Relaxed structures: P-3m1 SrZn2P2(0001) on Pm-3m BaZrO3(100)

6 cells of SrZn2P2(0001) on 5 of BaZrO3(100), with [11-20] along [010]; the film is strained by +3.1% and −0.8% in the plane and −0.5% along its normal. The learned potential PET-MAD placed the film on the substrate, for up to three pairs of terminations. DFT then relaxed up to 6 Å on each side of the interface, with the rest of the substrate held and the rest of the film rigid, and the same atoms of each slab alone.

The interface (25 Ba, 75 O, 48 P, 24 Sr, 48 Zn and 25 Zr atoms), relaxed in r2SCAN+rVV10:
245
Lattice="4.1947 0 0 0 20.9735 0 0 0 60.48" pbc="T T F"
O 2.089 2.092 6.646
O 2.089 6.287 6.646
O 2.089 10.481 6.646
O 2.089 14.676 6.646
O 2.089 18.871 6.646
Ba 0.007 0.002 6.796
Ba 0.007 4.197 6.796
Ba 0.007 8.392 6.796
Ba 0.007 12.586 6.796
Ba 0.007 16.781 6.796
Zr 2.098 2.097 8.688
O 4.193 2.091 8.713
O 2.095 4.192 8.713
Zr 2.098 6.291 8.688
O 4.193 6.285 8.713
O 2.095 8.387 8.713
Zr 2.098 10.486 8.688
O 4.193 10.48 8.713
O 2.095 12.582 8.713
Zr 2.098 14.681 8.688
O 4.193 14.675 8.713
O 2.095 16.776 8.713
Zr 2.098 18.876 8.688
O 4.193 18.869 8.713
O 2.095 20.971 8.713
O 2.097 2.096 10.838
O 2.097 6.29 10.838
O 2.097 10.485 10.838
O 2.097 14.68 10.838
O 2.097 18.875 10.838
Ba 0 -0.001 10.861
Ba 0 4.194 10.861
Ba 0 8.389 10.861
Ba 0 12.583 10.861
Ba 0 16.778 10.861
O 2.097 0 12.928
O 0 2.097 12.928
Zr 2.097 2.097 12.928
O 2.097 4.195 12.928
O 0 6.292 12.928
Zr 2.097 6.292 12.928
O 2.097 8.389 12.928
O 0 10.487 12.928
Zr 2.097 10.487 12.928
O 2.097 12.584 12.928
O 0 14.681 12.928
Zr 2.097 14.681 12.928
O 2.097 16.779 12.928
O 0 18.876 12.928
Zr 2.097 18.876 12.928
Ba 0 0 15.025
O 2.097 2.097 15.025
Ba 0 4.195 15.025
O 2.097 6.292 15.025
Ba 0 8.389 15.025
O 2.097 10.487 15.025
Ba 0 12.584 15.025
O 2.097 14.681 15.025
Ba 0 16.779 15.025
O 2.097 18.876 15.025
O 2.097 0 17.122
O 0 2.097 17.122
Zr 2.097 2.097 17.122
O 2.097 4.195 17.122
O 0 6.292 17.122
Zr 2.097 6.292 17.122
O 2.097 8.389 17.122
O 0 10.487 17.122
Zr 2.097 10.487 17.122
O 2.097 12.584 17.122
O 0 14.681 17.122
Zr 2.097 14.681 17.122
O 2.097 16.779 17.122
O 0 18.876 17.122
Zr 2.097 18.876 17.122
Ba 0 0 19.22
O 2.097 2.097 19.22
Ba 0 4.195 19.22
O 2.097 6.292 19.22
Ba 0 8.389 19.22
O 2.097 10.487 19.22
Ba 0 12.584 19.22
O 2.097 14.681 19.22
Ba 0 16.779 19.22
O 2.097 18.876 19.22
O 2.098 4.177 21.24
O 2.098 12.591 21.244
O 2.098 0.014 21.293
Zr 2.098 2.104 21.317
O 0 6.281 21.272
Zr 2.097 6.279 21.285
O 2.097 8.388 21.342
O 0 10.499 21.296
Zr 2.098 10.503 21.31
Zr 2.098 14.653 21.316
O 2.098 16.762 21.341
O 0 18.866 21.266
Zr 2.098 18.884 21.282
O 0 2.09 21.355
O 0 14.679 21.352
O 2.097 18.966 23.349
Ba 4.193 4.214 23.446
O 2.097 6.086 23.354
Ba 4.194 8.4 23.368
O 2.098 10.629 23.409
Ba 0.001 16.806 23.383
O 2.098 2.202 23.509
O 2.099 14.485 23.512
Ba 0.001 20.966 23.461
Ba 0.001 12.517 23.556
O 0 6.332 25.096
O 2.098 8.348 25.136
O 2.098 16.769 25.08
O 0 18.822 25.205
Zr 2.092 6.333 25.339
O 0.001 10.4 25.33
Zr 2.097 18.863 25.338
O 2.099 20.96 25.343
Zr 2.099 2.037 25.546
Zr 2.098 10.376 25.459
Zr 2.099 14.788 25.488
O 0.003 1.914 25.743
O 2.101 4.217 25.652
O 2.1 12.54 25.732
O 0.002 14.834 25.725
Zn 2.11 4.594 27.691
Zn 0.005 1.237 27.759
Zn 2.105 12.219 27.76
Zn 0.004 15.297 27.817
Zn 0.007 8.363 27.857
P 0.011 5.952 28.248
P 2.104 9.599 28.234
P 2.103 16.43 28.329
Zn 2.106 18.763 28.305
P 2.103 2.344 28.431
P 0.009 19.906 28.454
P 0.007 13.053 28.599
Sr 0.008 3.634 30.327
Sr 2.106 7.108 30.29
Sr 0.007 10.66 30.348
Sr 2.104 14.12 30.439
Sr 2.105 0.147 30.465
Sr 0.007 17.521 30.452
P 0.007 1.282 32.338
P 2.105 4.767 32.3
P 0.008 8.26 32.289
P 2.105 11.756 32.338
P 2.105 18.742 32.322
P 0.007 15.253 32.367
Zn 2.105 2.417 32.986
Zn 0.007 5.913 32.986
Zn 2.105 9.409 32.986
Zn 0.007 12.904 32.986
Zn 2.105 16.4 32.986
Zn 0.007 19.895 32.986
Zn 0.012 1.282 34.826
Zn 2.11 4.777 34.826
Zn 0.012 8.273 34.826
Zn 2.11 11.769 34.826
Zn 0.012 15.264 34.826
Zn 2.11 18.76 34.826
P 2.108 2.436 35.487
P 0.01 5.931 35.487
P 2.108 9.427 35.487
P 0.01 12.923 35.487
P 2.108 16.418 35.487
P 0.01 19.914 35.487
Sr 2.107 0.101 37.427
Sr 0.01 3.596 37.427
Sr 2.107 7.092 37.427
Sr 0.01 10.588 37.427
Sr 2.107 14.083 37.427
Sr 0.01 17.579 37.427
P 0.009 1.265 39.37
P 2.107 4.761 39.37
P 0.009 8.256 39.37
P 2.107 11.752 39.37
P 0.009 15.247 39.37
P 2.107 18.743 39.37
Zn 2.105 2.417 40.028
Zn 0.007 5.913 40.028
Zn 2.105 9.409 40.028
Zn 0.007 12.904 40.028
Zn 2.105 16.4 40.028
Zn 0.007 19.895 40.028
Zn 0.012 1.282 41.868
Zn 2.11 4.777 41.868
Zn 0.012 8.273 41.868
Zn 2.11 11.769 41.868
Zn 0.012 15.264 41.868
Zn 2.11 18.76 41.868
P 2.108 2.436 42.529
P 0.01 5.931 42.529
P 2.108 9.427 42.529
P 0.01 12.923 42.529
P 2.108 16.418 42.529
P 0.01 19.914 42.529
Sr 2.107 0.101 44.469
Sr 0.01 3.596 44.469
Sr 2.107 7.092 44.469
Sr 0.01 10.588 44.469
Sr 2.107 14.083 44.469
Sr 0.01 17.579 44.469
P 0.009 1.265 46.412
P 2.107 4.761 46.412
P 0.009 8.256 46.412
P 2.107 11.752 46.412
P 0.009 15.247 46.412
P 2.107 18.743 46.412
Zn 2.105 2.417 47.07
Zn 0.007 5.913 47.07
Zn 2.105 9.409 47.07
Zn 0.007 12.904 47.07
Zn 2.105 16.4 47.07
Zn 0.007 19.895 47.07
Zn 0.012 1.282 48.91
Zn 2.11 4.777 48.91
Zn 0.012 8.273 48.91
Zn 2.11 11.769 48.91
Zn 0.012 15.264 48.91
Zn 2.11 18.76 48.91
P 2.108 2.428 49.567
P 0.01 5.924 49.567
P 2.108 9.42 49.567
P 0.01 12.915 49.567
P 2.108 16.411 49.567
P 0.01 19.906 49.567
Sr 2.106 0.078 51.49
Sr 0.009 3.574 51.49
Sr 2.106 7.069 51.49
Sr 0.009 10.565 51.49
Sr 2.106 14.06 51.49
Sr 0.009 17.556 51.49
P 0.008 1.248 53.543
P 2.106 4.744 53.543
P 0.008 8.239 53.543
P 2.106 11.735 53.543
P 0.008 15.23 53.543
P 2.106 18.726 53.543
Zn 2.105 2.397 53.879
Zn 0.008 5.892 53.879
Zn 2.105 9.388 53.879
Zn 0.008 12.883 53.879
Zn 2.105 16.379 53.879
Zn 0.008 19.874 53.879

The strained slab of P-3m1 SrZn2P2(0001) alone (48 P, 24 Sr and 48 Zn atoms), relaxed in r2SCAN+rVV10:
120
Lattice="4.1947 0 0 0 20.9735 0 0 0 40.32" pbc="T T F"
Zn 0.008 1.271 7.229
Zn 2.106 4.768 7.229
Zn 0.008 8.263 7.229
Zn 2.105 11.759 7.229
Zn 0.008 15.254 7.229
Zn 2.106 18.75 7.229
P 2.104 2.421 7.565
P 0.006 5.917 7.566
P 2.104 9.412 7.566
P 0.006 12.908 7.566
P 2.104 16.404 7.565
P 0.007 19.899 7.565
Sr 2.105 0.093 9.618
Sr 0.007 3.589 9.618
Sr 2.105 7.084 9.618
Sr 0.007 10.58 9.618
Sr 2.105 14.075 9.618
Sr 0.008 17.571 9.618
P 0.01 1.238 11.541
P 2.107 4.733 11.541
P 0.01 8.229 11.541
P 2.107 11.725 11.541
P 0.01 15.22 11.541
P 2.107 18.716 11.541
Zn 2.107 2.385 12.198
Zn 0.01 5.88 12.198
Zn 2.107 9.376 12.198
Zn 0.01 12.871 12.198
Zn 2.107 16.367 12.198
Zn 0.01 19.863 12.198
Zn 0.015 1.249 14.038
Zn 2.113 4.745 14.038
Zn 0.015 8.24 14.038
Zn 2.113 11.736 14.038
Zn 0.015 15.231 14.038
Zn 2.113 18.727 14.038
P 2.111 2.403 14.699
P 0.013 5.898 14.699
P 2.111 9.394 14.699
P 0.013 12.89 14.699
P 2.111 16.385 14.699
P 0.013 19.881 14.699
Sr 2.11 0.068 16.639
Sr 0.013 3.564 16.639
Sr 2.11 7.059 16.639
Sr 0.013 10.555 16.639
Sr 2.11 14.05 16.639
Sr 0.013 17.546 16.639
P 0.012 1.232 18.582
P 2.109 4.728 18.582
P 0.012 8.223 18.582
P 2.109 11.719 18.582
P 0.012 15.214 18.582
P 2.109 18.71 18.582
Zn 2.107 2.385 19.24
Zn 0.01 5.88 19.24
Zn 2.107 9.376 19.24
Zn 0.01 12.871 19.24
Zn 2.107 16.367 19.24
Zn 0.01 19.863 19.24
Zn 0.015 1.249 21.08
Zn 2.113 4.745 21.08
Zn 0.015 8.24 21.08
Zn 2.113 11.736 21.08
Zn 0.015 15.231 21.08
Zn 2.113 18.727 21.08
P 2.111 2.403 21.741
P 0.013 5.898 21.741
P 2.111 9.394 21.741
P 0.013 12.89 21.741
P 2.111 16.385 21.741
P 0.013 19.881 21.741
Sr 2.11 0.068 23.681
Sr 0.013 3.564 23.681
Sr 2.11 7.059 23.681
Sr 0.013 10.555 23.681
Sr 2.11 14.05 23.681
Sr 0.013 17.546 23.681
P 0.012 1.232 25.624
P 2.109 4.728 25.624
P 0.012 8.223 25.624
P 2.109 11.719 25.624
P 0.012 15.214 25.624
P 2.109 18.71 25.624
Zn 2.107 2.385 26.282
Zn 0.01 5.88 26.282
Zn 2.107 9.376 26.282
Zn 0.01 12.871 26.282
Zn 2.107 16.367 26.282
Zn 0.01 19.863 26.282
Zn 0.015 1.249 28.122
Zn 2.113 4.745 28.122
Zn 0.015 8.24 28.122
Zn 2.113 11.736 28.122
Zn 0.015 15.231 28.122
Zn 2.113 18.727 28.122
P 2.111 2.395 28.779
P 0.013 5.891 28.779
P 2.111 9.387 28.779
P 0.013 12.882 28.779
P 2.111 16.378 28.779
P 0.013 19.873 28.779
Sr 2.109 0.045 30.702
Sr 0.012 3.541 30.702
Sr 2.109 7.036 30.702
Sr 0.012 10.532 30.702
Sr 2.109 14.027 30.702
Sr 0.012 17.523 30.702
P 0.011 1.215 32.755
P 2.108 4.711 32.755
P 0.011 8.206 32.755
P 2.108 11.702 32.755
P 0.011 15.197 32.755
P 2.108 18.693 32.755
Zn 2.108 2.364 33.091
Zn 0.011 5.859 33.091
Zn 2.108 9.355 33.091
Zn 0.011 12.85 33.091
Zn 2.108 16.346 33.091
Zn 0.011 19.841 33.091

The interface (25 Ba, 75 O, 48 P, 24 Sr, 48 Zn and 25 Zr atoms), relaxed in r2SCAN+rVV10:
245
Lattice="4.1947 0 0 0 20.9735 0 0 0 60.48" pbc="T T F"
O 0.002 2.095 6.637
O 2.101 4.192 6.638
O 0.002 6.289 6.637
O 2.101 8.387 6.638
O 0.002 10.484 6.637
O 2.101 12.582 6.638
O 0.002 14.679 6.637
O 2.101 16.776 6.638
O 0.002 18.873 6.637
O 2.101 20.971 6.638
Zr 2.095 2.093 6.664
Zr 2.095 6.288 6.664
Zr 2.095 10.483 6.664
Zr 2.095 14.677 6.664
Zr 2.095 18.872 6.664
O 2.1 2.096 8.647
Ba 4.193 4.192 8.572
O 2.1 6.29 8.647
Ba 4.193 8.387 8.572
O 2.1 10.485 8.647
Ba 4.193 12.581 8.572
O 2.1 14.68 8.647
Ba 4.193 16.776 8.572
O 2.1 18.875 8.647
Ba 4.193 20.971 8.572
O 2.1 -0.001 10.759
O 0.001 2.095 10.758
Zr 2.095 2.096 10.767
O 2.1 4.194 10.759
O 0.001 6.289 10.758
Zr 2.095 6.291 10.767
O 2.1 8.388 10.759
O 0.001 10.484 10.758
Zr 2.095 10.486 10.767
O 2.1 12.583 10.759
O 0.001 14.679 10.758
Zr 2.095 14.68 10.767
O 2.1 16.778 10.759
O 0.001 18.873 10.758
Zr 2.095 18.875 10.767
Ba 0 0 12.842
O 2.097 2.097 12.842
Ba 0 4.195 12.842
O 2.097 6.292 12.842
Ba 0 8.389 12.842
O 2.097 10.487 12.842
Ba 0 12.584 12.842
O 2.097 14.681 12.842
Ba 0 16.779 12.842
O 2.097 18.876 12.842
O 2.097 0 14.94
O 0 2.097 14.94
Zr 2.097 2.097 14.94
O 2.097 4.195 14.94
O 0 6.292 14.94
Zr 2.097 6.292 14.94
O 2.097 8.389 14.94
O 0 10.487 14.94
Zr 2.097 10.487 14.94
O 2.097 12.584 14.94
O 0 14.681 14.94
Zr 2.097 14.681 14.94
O 2.097 16.779 14.94
O 0 18.876 14.94
Zr 2.097 18.876 14.94
Ba 0 0 17.037
O 2.097 2.097 17.037
Ba 0 4.195 17.037
O 2.097 6.292 17.037
Ba 0 8.389 17.037
O 2.097 10.487 17.037
Ba 0 12.584 17.037
O 2.097 14.681 17.037
Ba 0 16.779 17.037
O 2.097 18.876 17.037
O 2.097 0 19.134
O 0 2.097 19.134
Zr 2.097 2.097 19.134
O 2.097 4.195 19.134
O 0 6.292 19.134
Zr 2.097 6.292 19.134
O 2.097 8.389 19.134
O 0 10.487 19.134
Zr 2.097 10.487 19.134
O 2.097 12.584 19.134
O 0 14.681 19.134
Zr 2.097 14.681 19.134
O 2.097 16.779 19.134
O 0 18.876 19.134
Zr 2.097 18.876 19.134
Ba 4.185 0.016 21.223
O 2.049 2.08 21.247
Ba 4.184 4.187 21.22
O 2.132 6.308 21.206
Ba 0.005 8.372 21.218
Ba 0.005 12.575 21.21
O 2.105 14.672 21.215
Ba 0.006 16.803 21.196
O 2.121 18.885 21.222
O 2.101 10.496 21.253
O 2.115 16.784 23.232
O 2.081 4.172 23.343
O 0.031 6.306 23.258
Zr 2.113 6.281 23.341
O 2.098 12.608 23.306
O 0.014 14.687 23.31
Zr 2.117 14.707 23.295
O 0.023 18.88 23.315
Zr 2.106 18.886 23.326
O 2.081 20.961 23.322
Zr 2.045 2.079 23.381
O 4.131 2.109 23.354
O 2.108 8.415 23.387
O 0.004 10.494 23.374
Zr 2.098 10.499 23.365
Ba 0.092 4.233 25.321
O 2.247 6.277 25.335
Ba 4.106 8.27 25.333
Ba 0.054 12.68 25.277
Ba 0.038 16.802 25.262
Ba 4.051 0.013 25.402
O 2.103 14.768 25.389
O 2.235 18.752 25.404
O 1.869 1.969 25.471
O 2.112 10.662 25.473
Zn 2.229 11.124 27.348
Zn 2.112 14.876 27.345
Zn 2.342 18.672 27.379
Zn 1.633 1.731 27.531
P 3.596 2.777 28.322
Zn 3.236 5.063 28.277
P 1.278 12.972 28.331
P 3.176 16.688 28.303
P 1.213 20.415 28.305
Zn 1.345 8.368 28.359
P 1.153 6.118 28.54
P 3.401 9.495 28.525
Sr 3.397 14.309 30.243
Sr 3.351 0.308 30.267
Sr 1.131 17.834 30.257
Sr 1.302 3.716 30.467
Sr 1.261 10.883 30.473
Sr 3.347 7.276 30.607
P 1.253 1.451 32.342
P 3.354 11.958 32.343
P 1.259 15.442 32.295
P 3.324 18.948 32.311
P 3.363 4.94 32.356
P 1.251 8.468 32.357
Zn 3.35 2.61 32.995
Zn 1.252 6.106 32.995
Zn 3.35 9.601 32.995
Zn 1.252 13.097 32.995
Zn 3.35 16.593 32.995
Zn 1.252 20.088 32.995
Zn 1.257 1.474 34.835
Zn 3.355 4.97 34.835
Zn 1.257 8.466 34.835
Zn 3.355 11.961 34.835
Zn 1.257 15.457 34.835
Zn 3.355 18.953 34.835
P 3.353 2.628 35.496
P 1.255 6.124 35.496
P 3.353 9.62 35.496
P 1.255 13.115 35.496
P 3.353 16.611 35.496
P 1.255 20.106 35.496
Sr 3.352 0.293 37.436
Sr 1.255 3.789 37.436
Sr 3.352 7.285 37.436
Sr 1.255 10.78 37.436
Sr 3.352 14.276 37.436
Sr 1.255 17.771 37.436
P 1.254 1.458 39.379
P 3.351 4.953 39.379
P 1.254 8.449 39.379
P 3.351 11.944 39.379
P 1.254 15.44 39.379
P 3.351 18.935 39.379
Zn 3.35 2.61 40.037
Zn 1.252 6.106 40.037
Zn 3.35 9.601 40.037
Zn 1.252 13.097 40.037
Zn 3.35 16.593 40.037
Zn 1.252 20.088 40.037
Zn 1.257 1.474 41.877
Zn 3.355 4.97 41.877
Zn 1.257 8.466 41.877
Zn 3.355 11.961 41.877
Zn 1.257 15.457 41.877
Zn 3.355 18.953 41.877
P 3.353 2.628 42.538
P 1.255 6.124 42.538
P 3.353 9.62 42.538
P 1.255 13.115 42.538
P 3.353 16.611 42.538
P 1.255 20.106 42.538
Sr 3.352 0.293 44.478
Sr 1.255 3.789 44.478
Sr 3.352 7.285 44.478
Sr 1.255 10.78 44.478
Sr 3.352 14.276 44.478
Sr 1.255 17.771 44.478
P 1.254 1.458 46.421
P 3.351 4.953 46.421
P 1.254 8.449 46.421
P 3.351 11.944 46.421
P 1.254 15.44 46.421
P 3.351 18.935 46.421
Zn 3.35 2.61 47.079
Zn 1.252 6.106 47.079
Zn 3.35 9.601 47.079
Zn 1.252 13.097 47.079
Zn 3.35 16.593 47.079
Zn 1.252 20.088 47.079
Zn 1.257 1.474 48.919
Zn 3.355 4.97 48.919
Zn 1.257 8.466 48.919
Zn 3.355 11.961 48.919
Zn 1.257 15.457 48.919
Zn 3.355 18.953 48.919
P 3.353 2.621 49.576
P 1.255 6.117 49.576
P 3.353 9.612 49.576
P 1.255 13.108 49.576
P 3.353 16.603 49.576
P 1.255 20.099 49.576
Sr 3.351 0.271 51.499
Sr 1.254 3.766 51.499
Sr 3.351 7.262 51.499
Sr 1.254 10.757 51.499
Sr 3.351 14.253 51.499
Sr 1.254 17.748 51.499
P 1.253 1.441 53.552
P 3.351 4.936 53.552
P 1.253 8.432 53.552
P 3.351 11.927 53.552
P 1.253 15.423 53.552
P 3.351 18.919 53.552
Zn 3.35 2.589 53.888
Zn 1.253 6.085 53.888
Zn 3.35 9.58 53.888
Zn 1.253 13.076 53.888
Zn 3.35 16.571 53.888
Zn 1.253 20.067 53.888
